Relaxed structures: Cu2WS4 on MoS2

In the stack, the two sheets are strained by up to about 3% to share a cell.

The stack (Cu12Mo20S64W6), relaxed in r2SCAN+rVV10:
102
Lattice="11.758 0 0 -4.6175 14.8673 0 0 0 22.9595" pbc="T T F"
S 6.781 0.251 7.001
S 3.614 0.996 7.006
S 0.444 1.738 7.004
S 9.03 2.483 6.997
S 5.858 3.224 6.999
S 2.689 3.968 7.005
S -0.477 4.713 7.002
S 8.106 5.455 6.999
S 4.936 6.199 7
S 1.763 6.94 7.006
S -1.402 7.686 7.002
S 7.187 8.43 6.998
S 4.01 9.171 6.998
S 0.84 9.915 7.008
S -2.326 10.659 7.003
S 6.264 11.403 6.996
S 3.087 12.145 6.999
S -0.083 12.889 7.006
S -3.251 13.633 7.005
S 5.338 14.376 6.993
Mo 8.579 0.732 8.546
Mo 5.813 9.655 8.549
Mo 4.887 12.627 8.545
Mo 5.414 1.479 8.559
Mo 2.241 2.221 8.562
Mo 10.829 2.963 8.554
Mo 7.658 3.707 8.552
Mo 4.488 4.451 8.554
Mo 1.319 5.194 8.563
Mo 9.903 5.936 8.553
Mo 6.738 6.682 8.553
Mo 3.563 7.424 8.553
Mo 0.394 8.166 8.563
Mo 8.981 8.911 8.556
Mo 2.641 10.397 8.556
Mo -0.53 11.141 8.563
Mo 8.059 11.885 8.558
Mo 1.718 13.371 8.558
Mo -1.453 14.115 8.561
Mo 7.135 14.858 8.557
S 6.787 0.252 10.115
S 3.619 0.996 10.113
S 0.44 1.74 10.116
S 9.029 2.475 10.098
S 5.862 3.233 10.108
S 2.694 3.968 10.119
S -0.486 4.713 10.109
S 8.109 5.452 10.11
S 4.943 6.202 10.098
S 1.768 6.942 10.122
S -1.409 7.682 10.109
S 7.183 8.433 10.109
S 4.022 9.17 10.099
S 0.844 9.916 10.119
S -2.329 10.656 10.114
S 6.256 11.407 10.1
S 3.095 12.144 10.109
S -0.076 12.892 10.115
S -3.253 13.631 10.118
S 5.332 14.376 10.091
S 2.024 0.76 13.38
S 5.663 2.05 13.384
S 9.097 3.247 13.39
S 0.978 4.536 13.377
S 4.402 5.712 13.39
S 8.05 7.016 13.379
S -0.281 8.196 13.384
S 3.346 9.496 13.395
S 6.79 10.667 13.386
S -1.333 11.97 13.378
S 2.09 13.152 13.378
S 5.738 14.447 13.399
Cu 6.189 0.171 14.646
Cu 9.727 1.417 14.641
Cu 1.495 2.649 14.64
Cu 5.037 3.887 14.64
Cu 8.575 5.128 14.645
Cu 0.343 6.362 14.636
Cu 3.88 7.605 14.646
Cu 7.419 8.847 14.639
Cu -0.814 10.084 14.642
Cu 2.727 11.326 14.642
Cu 6.269 12.558 14.646
Cu -1.965 13.797 14.635
W 0.314 0.171 14.694
W 7.38 2.648 14.685
W 2.688 5.124 14.69
W -1.996 7.605 14.687
W 5.071 10.081 14.688
W 0.38 12.56 14.686
S 7.932 0.904 15.967
S -0.236 1.919 15.971
S 3.235 3.378 15.969
S 6.833 4.393 15.969
S -1.449 5.859 15.97
S 2.138 6.87 15.969
S 5.622 8.335 15.968
S -2.546 9.35 15.97
S 0.927 10.814 15.968
S 4.528 11.828 15.97
S -3.754 13.29 15.972
S -0.17 14.303 15.969
